Relaxed surfaces of Ni3Pt2 (R-3m)

Miller indices refer to the conventional cell with roughly a = 2.7 Å, c = 31.4 Å. A slab's termination, or an adsorbate's site, needn't be the most stable one. Unless it was free, the lattice is the bulk crystal's, which may come from another functional.

A (0001) slab (6 Ni and 4 Pt atoms), relaxed in r2SCAN:
10
Lattice="2.6603 0 0 -1.3301 2.3039 0 0 0 32.8559" pbc="T T F"
Pt 0 0 7.139
Ni 1.33 0.768 9.229
Ni 0 1.536 11.147
Ni 0 0 13.079
Pt 1.33 0.768 15.183
Pt 0 1.536 17.673
Ni 0 0 19.776
Ni 1.33 0.768 21.708
Ni 0 1.536 23.628
Pt 0 0 25.717

A (0001) slab with O added as an adsorbate (42 Ni, 1 O and 28 Pt atoms, net moment 0.6 μB), relaxed in r2SCAN with the first 35 atoms held:
71
Lattice="-1.3301 6.9116 0 -6.6507 2.3039 0 0 0 32.8559" pbc="T T F"
Pt 0 0 5.889
Pt -3.99 2.304 5.889
Pt -1.33 2.304 5.889
Pt -5.321 4.608 5.889
Pt -2.66 4.608 5.889
Pt -6.651 6.912 5.889
Pt -3.99 6.912 5.889
Ni -1.33 0.768 7.979
Ni -5.321 3.072 7.979
Ni -2.66 3.072 7.979
Ni -6.651 5.376 7.979
Ni -3.99 5.376 7.979
Ni -1.33 5.376 7.979
Ni -5.321 7.68 7.979
Ni -2.66 1.536 9.897
Ni -6.651 3.84 9.897
Ni -3.99 3.84 9.897
Ni -1.33 3.84 9.897
Ni -5.321 6.144 9.897
Ni -2.66 6.144 9.897
Ni -6.651 8.448 9.897
Ni 0 0 11.829
Ni -3.99 2.304 11.829
Ni -1.33 2.304 11.829
Ni -5.321 4.608 11.829
Ni -2.66 4.608 11.829
Ni -6.651 6.912 11.829
Ni -3.99 6.912 11.829
Pt -1.33 0.768 13.933
Pt -5.321 3.072 13.933
Pt -2.66 3.072 13.933
Pt -6.651 5.376 13.933
Pt -3.99 5.376 13.933
Pt -1.33 5.376 13.933
Pt -5.321 7.68 13.933
Pt -2.66 1.536 16.427
Pt -6.65 3.84 16.427
Pt -3.99 3.84 16.427
Pt -1.33 3.839 16.426
Pt -5.32 6.144 16.426
Pt -2.661 6.144 16.427
Pt -6.651 8.447 16.426
Ni -0.001 0.001 18.533
Ni -3.999 2.303 18.534
Ni -1.331 2.303 18.533
Ni -5.317 4.615 18.534
Ni -2.655 4.601 18.534
Ni -6.651 6.912 18.544
Ni -3.99 6.912 18.533
Ni -1.33 0.768 20.47
Ni -5.326 3.077 20.464
Ni -2.662 3.065 20.464
Ni -6.661 5.372 20.461
Ni -3.984 5.378 20.464
Ni -1.329 5.386 20.461
Ni -5.312 7.673 20.461
Ni -2.667 1.529 22.383
Ni -6.653 3.849 22.383
Ni -3.99 3.84 22.376
Ni -1.33 3.794 22.396
Ni -2.651 6.141 22.383
Ni -5.281 6.167 22.396
Ni -6.69 8.47 22.396
Pt -6.651 6.912 24.444
Pt -6.624 2.299 24.539
Pt -4.011 2.31 24.47
Pt -1.339 2.33 24.539
Pt -5.305 4.622 24.47
Pt -2.656 4.587 24.47
Pt -4.008 6.891 24.539
O -1.33 0.768 25.918

A (0001) slab with O added as an adsorbate (42 Ni, 1 O and 28 Pt atoms, net moment 0.4 μB), relaxed in r2SCAN with the first 35 atoms held:
71
Lattice="-1.3301 6.9116 0 -6.6507 2.3039 0 0 0 32.8559" pbc="T T F"
Pt 0 0 5.889
Pt -3.99 2.304 5.889
Pt -1.33 2.304 5.889
Pt -5.321 4.608 5.889
Pt -2.66 4.608 5.889
Pt -6.651 6.912 5.889
Pt -3.99 6.912 5.889
Ni -1.33 0.768 7.979
Ni -5.321 3.072 7.979
Ni -2.66 3.072 7.979
Ni -6.651 5.376 7.979
Ni -3.99 5.376 7.979
Ni -1.33 5.376 7.979
Ni -5.321 7.68 7.979
Ni -2.66 1.536 9.897
Ni -6.651 3.84 9.897
Ni -3.99 3.84 9.897
Ni -1.33 3.84 9.897
Ni -5.321 6.144 9.897
Ni -2.66 6.144 9.897
Ni -6.651 8.448 9.897
Ni 0 0 11.829
Ni -3.99 2.304 11.829
Ni -1.33 2.304 11.829
Ni -5.321 4.608 11.829
Ni -2.66 4.608 11.829
Ni -6.651 6.912 11.829
Ni -3.99 6.912 11.829
Pt -1.33 0.768 13.933
Pt -5.321 3.072 13.933
Pt -2.66 3.072 13.933
Pt -6.651 5.376 13.933
Pt -3.99 5.376 13.933
Pt -1.33 5.376 13.933
Pt -5.321 7.68 13.933
Pt -2.66 1.536 16.428
Pt -6.651 3.839 16.426
Pt -3.99 3.84 16.426
Pt -1.329 3.84 16.424
Pt -5.321 6.144 16.426
Pt -2.661 6.143 16.424
Pt -6.651 8.448 16.424
Ni -0.005 0.003 18.534
Ni -3.992 2.304 18.531
Ni -1.329 2.305 18.531
Ni -5.321 4.608 18.533
Ni -2.66 4.602 18.534
Ni -6.646 6.914 18.534
Ni -3.99 6.91 18.531
Ni -1.331 0.765 20.468
Ni -5.324 3.068 20.457
Ni -2.658 3.073 20.468
Ni -6.652 5.38 20.457
Ni -3.986 5.374 20.457
Ni -1.33 5.376 20.453
Ni -5.323 7.681 20.468
Ni -2.66 1.536 22.369
Ni -4.008 3.792 22.384
Ni -1.305 3.816 22.387
Ni -6.683 3.88 22.384
Ni -2.693 6.134 22.387
Ni -5.27 6.152 22.384
Ni -6.643 8.481 22.387
Pt -6.635 2.301 24.453
Pt -5.321 4.608 24.451
Pt -2.666 4.622 24.453
Pt -6.661 6.899 24.453
Pt -4.018 2.306 24.563
Pt -1.315 2.327 24.563
Pt -3.978 6.887 24.563
O -2.66 1.536 25.947

A (0001) slab with O2H added as an adsorbate (1 H, 42 Ni, 2 O and 28 Pt atoms, net moment 0.2 μB), relaxed in r2SCAN with the first 35 atoms held:
73
Lattice="-1.3301 6.9116 0 -6.6507 2.3039 0 0 0 32.8559" pbc="T T F"
Pt 0 0 5.889
Pt -3.99 2.304 5.889
Pt -1.33 2.304 5.889
Pt -5.321 4.608 5.889
Pt -2.66 4.608 5.889
Pt -6.651 6.912 5.889
Pt -3.99 6.912 5.889
Ni -1.33 0.768 7.979
Ni -5.321 3.072 7.979
Ni -2.66 3.072 7.979
Ni -6.651 5.376 7.979
Ni -3.99 5.376 7.979
Ni -1.33 5.376 7.979
Ni -5.321 7.68 7.979
Ni -2.66 1.536 9.897
Ni -6.651 3.84 9.897
Ni -3.99 3.84 9.897
Ni -1.33 3.84 9.897
Ni -5.321 6.144 9.897
Ni -2.66 6.144 9.897
Ni -6.651 8.448 9.897
Ni 0 0 11.829
Ni -3.99 2.304 11.829
Ni -1.33 2.304 11.829
Ni -5.321 4.608 11.829
Ni -2.66 4.608 11.829
Ni -6.651 6.912 11.829
Ni -3.99 6.912 11.829
Pt -1.33 0.768 13.933
Pt -5.321 3.072 13.933
Pt -2.66 3.072 13.933
Pt -6.651 5.376 13.933
Pt -3.99 5.376 13.933
Pt -1.33 5.376 13.933
Pt -5.321 7.68 13.933
Pt -2.66 1.536 16.427
Pt -6.651 3.84 16.424
Pt -3.99 3.839 16.425
Pt -1.33 3.839 16.425
Pt -5.32 6.143 16.426
Pt -2.661 6.143 16.424
Pt -6.65 8.447 16.424
Ni 0 0 18.527
Ni -3.996 2.304 18.533
Ni -1.327 2.302 18.532
Ni -5.324 4.603 18.533
Ni -2.658 4.609 18.532
Ni -6.653 6.916 18.532
Ni -3.985 6.91 18.533
Ni -1.329 0.771 20.466
Ni -5.324 3.068 20.467
Ni -2.659 3.071 20.459
Ni -6.647 5.384 20.459
Ni -4.001 5.371 20.457
Ni -1.327 5.377 20.467
Ni -5.314 7.671 20.457
Ni -2.673 1.523 22.385
Ni -6.647 3.801 22.392
Ni -3.996 3.84 22.379
Ni -1.319 3.834 22.377
Ni -5.303 6.157 22.402
Ni -2.633 6.163 22.378
Ni -6.693 8.469 22.396
Pt -3.994 2.306 24.469
Pt -1.337 2.316 24.452
Pt -5.323 4.614 24.468
Pt -2.666 4.594 24.451
Pt -6.651 6.911 24.469
Pt -3.991 6.912 24.485
Pt -1.343 6.914 24.557
O -0.204 0.095 26.604
O -2.914 6.919 26.971
H -2.998 5.982 27.213
